Relaxed structures from a DFT study of these cases:
- an O vacancy with added F near the interface of Al2O3 on Si(001)
- an O vacancy near the interface of Al2O3 on Si(001)

They can include metastable forms and reference structures, such as a clean host or a free molecule. Learned potentials proposed many of the starting structures, and made any amorphous part.

A periodic cell (Al54FH4O92Si104, net moment 1 μB), relaxed in r2SCAN:
255
Lattice="10.8885 0 0 0 10.8885 0 0.0498 0.3116 31.9149" pbc="T T T"
O 1.446 4.238 0.041
O 4.035 7.092 0.108
Si 0.236 5.294 0.523
Si 5.106 5.919 0.533
Si 6.009 10.428 0.495
Si 8.375 2.577 0.552
Si 7.74 8.762 0.636
Si 10.7 0.437 0.676
Si 2.564 3.187 0.689
Si 3.041 8.253 0.712
Si 6.869 1.337 1.842
Si 1.382 6.96 1.805
Si 6.807 6.974 1.834
Si 9.566 4.167 1.873
Si 9.496 9.696 1.88
Si 1.435 1.548 1.951
Si 4.105 4.339 1.981
Si 4.312 9.679 1.995
Si 5.518 2.841 3.15
Si 2.845 0.158 3.228
Si 8.208 5.594 3.158
Si 0.037 8.316 3.171
Si 8.21 0.137 3.346
Si 0.013 2.857 3.315
Si 2.709 5.66 3.308
Si 5.545 8.27 3.366
Si 6.86 4.223 4.539
Si 1.421 9.679 4.546
Si 4.158 1.54 4.595
Si 1.385 4.249 4.64
Si 9.559 6.961 4.559
Si 9.571 1.506 4.677
Si 4.109 6.963 4.668
Si 6.883 9.643 4.701
Si 5.497 5.567 5.944
Si 0.077 0.133 5.959
Si 5.493 0.16 5.983
Si 2.775 2.88 5.964
Si 8.201 2.9 5.971
Si 0.024 5.617 5.967
Si 2.754 8.345 5.974
Si 8.248 8.288 6.011
Si 1.417 1.505 7.332
Si 6.855 1.529 7.336
Si 4.139 4.233 7.318
Si 9.565 4.252 7.34
Si 6.849 6.927 7.336
Si 1.403 6.973 7.329
Si 4.116 9.69 7.342
Si 9.611 9.678 7.333
Si 2.761 0.148 8.71
Si 8.241 0.166 8.675
Si 0.043 2.871 8.689
Si 5.487 2.885 8.684
Si 2.783 5.601 8.669
Si 8.213 5.595 8.713
Si 0.062 8.333 8.697
Si 5.485 8.311 8.686
Si 4.13 1.524 10.032
Si 1.417 4.246 10.027
Si 9.576 6.995 10.041
Si 6.87 9.692 10.017
Si 9.575 1.516 10.086
Si 6.855 4.222 10.059
Si 4.133 6.94 10.067
Si 1.397 9.678 10.086
Si 5.526 0.188 11.361
Si 2.765 2.869 11.386
Si 8.186 2.868 11.45
Si 0.056 5.629 11.362
Si 5.536 5.594 11.428
Si 2.752 8.292 11.421
Si 8.222 8.357 11.406
Si 0.035 0.144 11.466
Si 4.177 4.178 12.73
Si 9.557 4.316 12.708
Si 4.17 9.697 12.656
Si 1.411 1.535 12.784
Si 6.837 1.484 12.843
Si 1.375 6.936 12.803
Si 6.912 6.983 12.78
Si 9.529 9.691 12.853
Si 10.866 2.955 14.043
Si 2.819 5.521 14.034
Si 5.504 8.375 14.035
Si 2.838 11 14.043
Si 5.476 2.849 14.209
Si 8.292 5.662 14.178
Si 10.861 8.282 14.194
Si 8.163 0.157 14.281
Si 4.127 6.999 15.279
Si 1.449 4.183 15.391
Si 1.407 9.711 15.365
Si 9.497 1.72 15.517
Si 6.871 4.3 15.468
Si 4.087 1.434 15.57
Si 6.782 9.569 15.617
Si 9.591 6.953 15.752
Si 0.422 0.625 16.443
Si 2.158 2.267 16.604
Si 5.66 5.902 16.638
Si 2.655 8.194 16.63
Si 0.533 5.804 16.792
Si 8.433 3.376 16.947
Si 5.545 0.193 16.993
F 6.989 1.155 17.115
Si 7.907 8.089 17.091
O 1.582 7.039 17.164
O 6.793 6.883 17.374
H 4.873 5.269 17.718
H 0.093 0.273 17.846
O 3.572 8.828 17.8
O 2.24 2.363 18.261
O 0.473 5.044 18.25
O 7.81 3.047 18.472
O 8.284 8.829 18.473
O 5.48 0.38 18.659
Al 7.136 1.401 19.045
Al 1.142 3.608 19.282
O 1.476 10.056 19.327
Al 1.733 0.861 19.377
O 8.655 0.632 19.549
Al 3.675 8.383 19.484
O 2.574 4.683 19.586
O 5.359 7.658 19.605
O 0.374 2.029 19.682
O 7.9 5.611 19.821
Al 1.189 6.048 19.782
O 5.519 4.674 19.854
Al 6.249 6.228 19.964
O 2.219 7.513 19.991
Al 8.447 9.721 20.024
O 10.667 7.178 20.095
Al 7.367 3.826 20.24
Al 4.819 0.246 20.44
O 3.143 1.049 20.428
O 6.385 2.224 20.381
Al 0.779 8.796 20.352
Al 9.803 1.591 20.578
Al 3.959 4.421 20.597
O 0.37 4.63 20.624
Al 9.075 6.659 20.686
O 4.295 9.473 20.729
O 10.055 9.63 20.776
O 6.771 10.254 20.752
O 8.94 3.094 21.046
O 8.006 8.094 21.104
Al 5.945 8.636 21.114
O 4.18 3.095 21.713
O 6.049 6.635 21.753
O 10.58 0.905 21.994
O 3.394 5.5 21.988
Al 3.062 1.723 22.091
O 6.899 4.047 22.083
Al 10.429 4.504 22.148
O 1.299 9.189 22.094
O 5.042 0.785 22.154
Al 5.826 2.491 22.202
O 9.059 5.683 22.191
O 1.681 2.949 22.389
Al 10.554 10.014 22.506
Al 4.613 6.474 22.765
Al 6.676 10.863 22.814
O 7.364 1.633 22.89
Al 8.354 3.071 22.911
Al 2.207 4.542 22.938
Al 8.189 8.401 22.925
O 6.207 9.042 22.88
O 0.751 5.548 23.073
Al 7.215 5.547 23.13
O 3.945 7.987 23.239
O 9.977 8.234 23.151
O 8.379 10.181 23.22
O 2.213 0.718 23.294
O 10.112 3.151 23.31
Al 0.51 1.785 23.393
Al 2.401 8.828 23.388
Al 0.046 6.97 23.943
O 5.352 2.746 24.044
O 5.486 5.57 23.978
O 7.669 7.088 23.986
O 10.734 10.787 24.216
O 8.004 4.307 24.282
Al 4.986 9.161 24.329
O 3.015 4.14 24.439
O 5.78 10.798 24.533
O 1.463 7.854 24.553
Al 4.765 4.216 24.742
O 3.204 9.697 24.812
Al 9.123 10.485 24.828
Al 2.15 0.424 25.079
Al 5.111 1.389 25.109
O 1.07 2.044 25.204
O 10.266 6.139 25.351
Al 8.883 5.044 25.587
O 3.46 1.557 25.665
Al 7.398 7.652 25.668
O 5.704 8.236 25.674
O 8.536 9.039 25.682
Al 2.326 3.136 25.824
O 8.568 0.6 26.195
Al 2.033 8.457 26.165
O 1.417 10.235 26.429
O 4.515 4.347 26.511
O 7.722 6.059 26.451
O 5.879 1.995 26.596
O 1.853 4.881 26.571
O 9.882 4.202 26.804
O 3.473 7.419 26.772
Al 0.29 5.745 26.912
Al 3.391 5.691 27.069
Al 7.365 1.355 27.192
O 0.821 7.522 27.162
Al 5.179 8.084 27.435
Al 8.232 9.737 27.356
O 2.744 2.859 27.711
Al 4.735 2.854 27.694
O 7.271 8.264 27.677
Al 0.4 10.851 27.74
Al 9.675 2.971 27.996
O 9.937 9.706 27.955
O 7.967 2.637 28.189
Al 7.626 6.568 28.175
O 7.061 10.866 28.224
O 10.619 1.512 28.331
O 5.668 6.529 28.285
O 4.691 9.406 28.394
O 9.457 6.865 28.509
Al 10.659 8.118 28.466
O 0.523 5.221 28.68
O 4.433 1.338 28.787
Al 1.909 4.175 28.83
O 3.323 5.255 28.848
Al 2.704 1.521 28.94
O 1.794 10.923 28.928
O 5.609 3.762 28.974
Al 5.461 10.74 29.124
O 7.973 5.215 29.306
Al 5.004 5.383 29.426
Al 7.293 3.629 29.539
Al 9.827 5.402 29.616
O 9.914 3.507 29.685
O 1.653 2.684 29.876
O 0.566 8.564 29.883
Al 10.861 2.068 30.174
Al 1.4 9.927 30.37
O 5.714 10.913 30.842
O 0.396 0.422 31.027
O 5.527 5.545 31.043
O 7.539 3.154 31.163
O 10.294 6.014 31.167
H 8.21 8.7 31.166
H 3.428 2.877 31.523
O 2.621 9.614 31.499
O 9.793 1.985 31.887

A periodic cell (Al54FH4O92Si104, charge -1), relaxed in r2SCAN:
255
Lattice="10.8885 0 0 0 10.8885 0 0.0498 0.3116 31.9149" pbc="T T T"
O 1.401 4.233 0.05
O 4.005 7.101 0.109
Si 8.347 2.58 0.549
Si 0.196 5.293 0.526
Si 5.08 5.932 0.536
Si 5.981 10.423 0.505
Si 7.71 8.763 0.647
Si 10.667 0.446 0.683
Si 2.527 3.19 0.692
Si 3.017 8.257 0.732
Si 6.833 1.345 1.836
Si 1.344 6.965 1.801
Si 6.771 6.982 1.848
Si 9.525 4.173 1.877
Si 9.464 9.705 1.882
Si 1.4 1.554 1.959
Si 4.069 4.349 1.972
Si 4.284 9.685 2.011
Si 5.478 2.85 3.142
Si 2.808 0.163 3.233
Si 8.167 5.599 3.164
Si 10.889 8.323 3.168
Si 8.172 0.146 3.342
Si 10.86 2.864 3.317
Si 2.671 5.667 3.302
Si 5.512 8.278 3.381
Si 6.811 4.231 4.538
Si 1.377 9.688 4.546
Si 4.116 1.556 4.59
Si 1.342 4.262 4.635
Si 9.518 6.973 4.556
Si 9.524 1.514 4.676
Si 4.063 6.971 4.667
Si 6.846 9.66 4.705
Si 5.447 5.577 5.943
Si 0.028 0.142 5.957
Si 5.45 0.18 5.976
Si 2.729 2.893 5.957
Si 8.148 2.906 5.967
Si 10.868 5.63 5.962
Si 8.207 8.301 6.009
Si 2.706 8.353 5.972
Si 1.366 1.522 7.321
Si 6.8 1.545 7.342
Si 4.084 4.248 7.316
Si 9.511 4.264 7.321
Si 6.8 6.945 7.326
Si 1.352 6.987 7.329
Si 4.07 9.71 7.323
Si 9.562 9.69 7.335
Si 2.714 0.164 8.689
Si 8.183 0.173 8.673
Si 5.427 2.908 8.688
Si 10.869 2.886 8.669
Si 2.727 5.616 8.669
Si 8.161 5.607 8.694
Si 5.436 8.337 8.669
Si 10.9 8.346 8.7
Si 4.062 1.541 10.024
Si 1.34 4.262 10.014
Si 4.083 6.976 10.044
Si 9.514 7.001 10.03
Si 6.809 9.706 10.024
Si 9.513 1.533 10.068
Si 6.797 4.256 10.052
Si 1.357 9.702 10.071
Si 5.459 0.214 11.357
Si 10.872 0.164 11.435
Si 2.672 2.878 11.365
Si 8.119 2.884 11.427
Si 10.874 5.644 11.365
Si 5.486 5.656 11.41
Si 2.71 8.319 11.41
Si 8.16 8.347 11.4
Si 4.097 4.226 12.637
Si 9.474 4.324 12.701
Si 4.118 9.717 12.664
Si 6.77 1.521 12.828
Si 1.321 1.55 12.786
Si 1.324 6.964 12.782
Si 6.846 7.019 12.826
Si 9.496 9.686 12.799
Si 2.768 5.548 13.991
Si 2.763 11.024 14.03
Si 5.352 2.93 14.12
Si 10.752 2.959 14.058
Si 5.496 8.481 14.092
Si 8.211 5.637 14.206
Si 10.821 8.301 14.182
Si 8.129 11.024 14.193
Si 4.078 7.041 15.227
Si 1.377 4.217 15.343
Si 1.347 9.738 15.387
Si 4.018 1.504 15.483
Si 9.353 1.676 15.49
Si 6.715 4.321 15.483
Si 9.534 6.963 15.717
Si 6.759 9.763 15.682
Si 0.332 0.664 16.447
Si 2.09 2.298 16.526
Si 2.614 8.19 16.607
Si 5.59 6 16.655
Si 5.801 0.76 16.849
Si 7.503 2.556 16.805
Si 0.492 5.818 16.779
Si 7.918 8.15 17.078
O 1.533 7.05 17.173
O 6.74 6.991 17.349
F 7.837 0.206 17.765
H 4.802 5.433 17.77
O 3.585 8.737 17.758
H 0.088 0.362 17.886
O 2.201 2.381 18.189
O 0.499 5.024 18.226
O 5.503 0.723 18.503
O 7.685 2.779 18.46
O 8.537 8.64 18.49
Al 7.314 1.028 19.259
Al 1.203 3.624 19.274
Al 1.821 0.899 19.361
O 1.621 10.077 19.383
Al 3.692 8.497 19.46
O 2.638 4.695 19.575
Al 1.255 6.074 19.73
O 8.959 0.609 19.827
O 0.532 2.059 19.843
O 5.58 4.629 19.842
O 7.935 5.572 19.763
O 5.332 7.636 19.768
Al 6.301 6.207 20.024
O 2.292 7.541 20.013
Al 8.693 9.68 19.965
Al 7.349 3.711 20.149
O 10.736 7.184 20.054
Al 4.913 0.577 20.306
O 6.938 10.297 20.311
O 3.209 1.237 20.401
Al 0.898 8.784 20.378
O 6.401 2.066 20.47
O 4.416 9.742 20.482
Al 4.017 4.421 20.599
O 0.435 4.675 20.605
Al 9.109 6.665 20.575
Al 9.968 1.647 20.734
Al 5.992 8.916 20.903
O 10.228 9.579 20.869
O 8.976 3.1 21.033
O 8.086 8.134 21.058
O 4.274 3.138 21.768
O 6.217 6.477 21.807
O 3.477 5.535 21.984
Al 3.129 1.788 22.099
O 6.958 3.995 22.073
Al 10.483 4.616 22.112
O 9.099 5.744 22.136
O 1.443 9.157 22.138
O 5.122 0.783 22.178
O 10.638 0.915 22.19
Al 5.897 2.485 22.268
O 1.771 3.054 22.373
Al 10.734 9.99 22.574
Al 4.748 6.459 22.746
O 6.217 9.169 22.703
Al 8.425 3.103 22.874
Al 2.278 4.632 22.95
Al 8.265 8.411 22.855
O 7.442 1.655 23.004
Al 6.716 10.928 23.01
O 0.812 5.619 23.06
Al 7.277 5.553 23.067
O 4.051 7.961 23.231
O 10.041 8.246 23.186
O 2.232 0.828 23.284
O 10.193 3.259 23.254
O 8.389 10.162 23.337
Al 0.636 1.975 23.36
Al 2.48 8.713 23.433
O 7.69 7.136 23.939
O 5.538 5.559 24.021
Al 0.087 6.983 23.974
O 5.357 2.719 24.102
O 8.075 4.341 24.247
Al 5.011 9.164 24.286
O 10.913 10.555 24.352
O 3.031 4.17 24.473
O 1.538 7.784 24.613
O 5.791 10.782 24.603
Al 4.793 4.215 24.762
O 3.22 9.704 24.756
Al 9.25 10.37 24.891
Al 2.038 0.365 25.026
Al 5.045 1.36 25.146
O 1.026 2.079 25.188
O 10.308 6.133 25.367
Al 8.916 5.048 25.58
Al 7.427 7.641 25.619
O 5.743 8.25 25.645
O 3.389 1.511 25.656
Al 2.341 3.101 25.825
O 8.618 8.958 25.768
O 8.604 0.528 26.212
Al 2.057 8.432 26.223
O 7.747 6.068 26.432
O 4.544 4.318 26.534
O 1.481 10.199 26.5
O 5.85 1.929 26.626
O 1.878 4.854 26.643
O 9.899 4.196 26.803
O 3.509 7.407 26.777
Al 0.31 5.737 26.934
Al 3.445 5.678 27.089
Al 7.372 1.307 27.166
O 0.843 7.504 27.209
Al 5.227 8.085 27.425
Al 8.253 9.703 27.399
O 2.767 2.827 27.714
Al 4.745 2.832 27.723
O 7.242 8.26 27.724
Al 0.428 10.824 27.777
Al 9.68 2.945 27.972
O 9.96 9.691 28.013
O 7.969 2.618 28.139
Al 7.626 6.558 28.161
O 7.079 10.852 28.246
O 10.636 1.5 28.321
O 5.663 6.494 28.255
O 4.696 9.403 28.375
O 9.451 6.863 28.519
Al 10.673 8.098 28.51
O 0.513 5.214 28.701
O 4.436 1.326 28.825
Al 1.914 4.173 28.778
O 3.34 5.236 28.863
Al 2.708 1.514 28.965
O 5.623 3.742 28.991
O 1.8 10.918 28.977
Al 5.465 10.725 29.128
O 7.967 5.198 29.281
Al 5.022 5.367 29.433
Al 7.317 3.599 29.513
Al 9.812 5.385 29.612
O 9.883 3.485 29.666
O 1.64 2.695 29.861
O 0.578 8.541 29.93
Al 10.856 2.07 30.17
Al 1.383 9.927 30.408
O 5.699 10.883 30.849
O 0.366 0.425 31.035
O 5.531 5.572 31.048
O 7.527 3.145 31.147
O 10.251 6 31.168
H 8.17 8.699 31.174
H 3.388 2.874 31.527
O 2.606 9.641 31.537
O 9.772 1.997 31.89

A periodic cell (Al54FH4O92Si104, charge -1), relaxed in r2SCAN:
255
Lattice="10.8885 0 0 0 10.8885 0 0.0498 0.3116 31.9149" pbc="T T T"
O 1.387 4.177 0.079
O 3.979 7.052 0.118
Si 8.343 2.558 0.541
Si 0.2 5.263 0.546
Si 5.065 5.89 0.538
Si 5.971 10.4 0.498
Si 7.69 8.721 0.647
Si 10.667 0.431 0.663
Si 2.513 3.135 0.725
Si 2.999 8.22 0.733
Si 6.831 1.31 1.837
Si 1.341 6.923 1.829
Si 9.514 4.138 1.886
Si 6.752 6.939 1.856
Si 9.459 9.667 1.863
Si 1.378 1.507 1.987
Si 4.063 4.3 1.986
Si 4.273 9.644 2.009
Si 2.785 0.101 3.247
Si 5.462 2.79 3.161
Si 8.143 5.547 3.176
Si 10.863 8.273 3.179
Si 8.159 0.091 3.344
Si 10.834 2.815 3.337
Si 2.659 5.609 3.326
Si 5.487 8.226 3.388
Si 4.094 1.485 4.611
Si 6.795 4.169 4.557
Si 9.494 6.913 4.574
Si 1.355 9.624 4.565
Si 9.506 1.453 4.694
Si 1.324 4.199 4.659
Si 4.05 6.911 4.689
Si 6.827 9.597 4.716
Si 5.418 0.095 6.002
Si 10.892 0.071 5.981
Si 2.702 2.815 5.985
Si 8.126 2.836 5.991
Si 5.426 5.504 5.968
Si 10.838 5.557 5.985
Si 8.175 8.228 6.033
Si 2.679 8.28 5.993
Si 4.064 4.165 7.342
Si 1.327 6.908 7.348
Si 1.341 1.438 7.358
Si 6.774 1.463 7.354
Si 9.489 4.184 7.362
Si 6.775 6.86 7.364
Si 4.036 9.618 7.368
Si 9.535 9.611 7.359
Si 8.147 0.09 8.693
Si 5.403 2.808 8.712
Si 10.842 2.795 8.716
Si 2.695 5.526 8.687
Si 8.129 5.514 8.745
Si 5.394 8.227 8.718
Si 10.867 8.254 8.723
Si 2.672 10.957 8.742
Si 1.33 4.173 10.048
Si 6.777 9.614 10.041
Si 4.046 1.441 10.06
Si 9.469 1.437 10.109
Si 6.769 4.134 10.098
Si 4.042 6.842 10.102
Si 9.496 6.91 10.07
Si 1.297 9.598 10.124
Si 2.671 2.787 11.399
Si 10.848 5.532 11.401
Si 2.654 8.197 11.448
Si 8.126 8.27 11.421
Si 5.438 10.993 11.4
Si 8.085 2.769 11.501
Si 5.432 5.482 11.475
Si 10.785 10.939 11.495
Si 4.075 9.599 12.677
Si 1.275 1.467 12.766
Si 4.094 4.033 12.788
Si 9.461 4.214 12.756
Si 1.272 6.849 12.841
Si 6.827 6.887 12.792
Si 6.74 1.378 12.918
Si 9.373 9.61 12.906
Si 2.72 5.399 14.045
Si 2.69 10.928 13.986
Si 10.743 2.826 14.101
Si 5.452 8.301 14.054
Si 8.166 5.548 14.211
Si 10.702 8.183 14.213
Si 5.374 2.7 14.32
Si 8.027 10.943 14.411
Si 4.101 6.861 15.238
Si 1.251 9.66 15.306
Si 1.332 4.097 15.41
Si 6.854 4.116 15.549
Si 3.944 1.185 15.604
Si 9.342 1.65 15.629
Si 9.474 6.827 15.798
Si 6.583 9.484 15.775
Si 2.588 8.134 16.434
Si 0.32 0.554 16.504
Si 2.088 2.18 16.587
Si 5.595 5.74 16.648
Si 0.476 5.765 16.803
Si 8.675 3.576 16.979
O 1.562 7.036 17.122
Si 7.804 7.985 17.164
Si 4.763 10.36 17.153
O 3.621 8.995 17.495
F 6.874 0.887 17.61
O 6.668 6.73 17.576
H 4.699 5.132 17.652
H 0.105 11.028 17.922
O 2.307 2.336 18.235
O 0.55 5.066 18.289
O 8.011 3.196 18.52
O 8.283 8.743 18.514
O 4.732 10.803 18.708
Al 7.414 1.581 19.043
Al 1.257 3.618 19.276
Al 1.883 0.877 19.38
Al 3.564 8.778 19.442
O 1.869 9.993 19.352
O 2.687 4.706 19.515
O 5.292 7.916 19.474
Al 6.271 6.454 19.607
O 8.788 0.684 19.669
O 0.501 2.024 19.715
Al 1.297 6.074 19.742
O 5.613 4.833 19.771
O 7.948 5.776 19.786
O 2.295 7.571 19.873
Al 8.5 9.758 20.021
O 10.763 7.193 20.116
Al 7.405 4.007 20.173
O 6.465 2.322 20.302
Al 0.882 8.787 20.345
Al 4.805 0.223 20.487
O 3.177 1.128 20.519
Al 4.069 4.521 20.538
Al 9.929 1.667 20.631
O 0.545 4.65 20.652
Al 9.129 6.766 20.67
O 10.208 9.697 20.698
O 6.733 10.297 20.658
O 4.223 9.488 20.972
O 9.078 3.204 21.069
O 8.137 8.221 21.12
Al 5.886 8.685 21.097
O 6.037 6.825 21.57
O 4.276 3.201 21.671
O 3.435 5.587 21.926
O 10.665 0.952 22.045
O 6.979 4.133 22.023
Al 3.153 1.834 22.129
Al 5.915 2.569 22.12
Al 10.474 4.554 22.1
O 1.383 9.2 22.085
O 5.122 0.881 22.151
O 9.114 5.756 22.162
O 1.771 3.022 22.43
Al 10.659 10.05 22.49
Al 4.691 6.552 22.657
O 7.433 1.711 22.844
Al 6.726 10.943 22.812
Al 8.438 3.134 22.881
Al 2.254 4.649 22.896
Al 8.227 8.494 22.911
O 6.276 9.124 22.869
O 0.786 5.625 23.056
Al 7.318 5.604 23.079
O 10.027 8.313 23.149
O 8.438 10.271 23.212
O 2.287 0.793 23.302
O 10.192 3.223 23.323
O 4.024 7.992 23.316
Al 0.605 1.872 23.399
Al 2.495 8.861 23.376
O 5.573 5.625 23.855
Al 0.098 7.04 23.927
O 7.721 7.149 23.948
O 5.414 2.824 24.003
O 8.068 4.366 24.25
O 10.834 10.781 24.237
Al 5.059 9.211 24.319
O 3.07 4.254 24.414
O 1.521 7.913 24.545
O 5.843 10.864 24.53
Al 4.83 4.307 24.673
O 3.269 9.756 24.802
Al 9.208 10.516 24.813
Al 2.208 0.468 25.069
Al 5.173 1.468 25.065
O 1.128 2.1 25.214
O 10.321 6.197 25.343
O 3.526 1.628 25.63
Al 8.945 5.089 25.562
Al 7.459 7.692 25.636
O 5.776 8.291 25.671
O 8.594 9.074 25.665
Al 2.404 3.194 25.782
Al 2.099 8.509 26.15
O 8.625 0.625 26.186
O 7.777 6.103 26.427
O 1.502 10.285 26.444
O 4.582 4.411 26.459
O 5.941 2.049 26.564
O 1.903 4.913 26.59
O 9.931 4.247 26.79
O 3.537 7.466 26.753
Al 0.336 5.798 26.904
Al 3.457 5.739 27.035
Al 7.414 1.39 27.168
O 0.885 7.567 27.155
Al 8.285 9.782 27.333
Al 5.244 8.128 27.422
O 2.828 2.899 27.68
Al 4.791 2.9 27.651
O 7.333 8.309 27.677
Al 0.461 10.891 27.734
O 9.992 9.748 27.933
Al 9.724 3.009 27.977
O 8.018 2.673 28.165
Al 7.678 6.608 28.156
O 7.108 10.909 28.212
O 10.669 1.551 28.314
O 5.727 6.573 28.278
Al 10.705 8.16 28.445
O 4.737 9.443 28.381
O 9.51 6.897 28.491
O 0.562 5.261 28.672
O 4.495 1.379 28.765
Al 1.961 4.221 28.751
O 3.376 5.302 28.813
Al 2.766 1.568 28.919
O 5.659 3.806 28.936
O 1.846 10.972 28.943
Al 5.506 10.776 29.11
O 8.016 5.251 29.291
Al 5.048 5.42 29.405
Al 7.338 3.66 29.514
Al 9.87 5.433 29.605
O 9.948 3.536 29.674
O 1.697 2.739 29.824
O 0.588 8.611 29.872
Al 10.913 2.109 30.154
Al 1.427 9.967 30.371
O 5.704 10.906 30.841
O 0.419 0.465 31.02
O 5.52 5.548 31.042
O 7.535 3.161 31.138
O 10.299 6.02 31.175
H 8.142 8.644 31.175
O 2.598 9.604 31.534
H 3.362 2.794 31.566
O 9.765 1.978 31.879
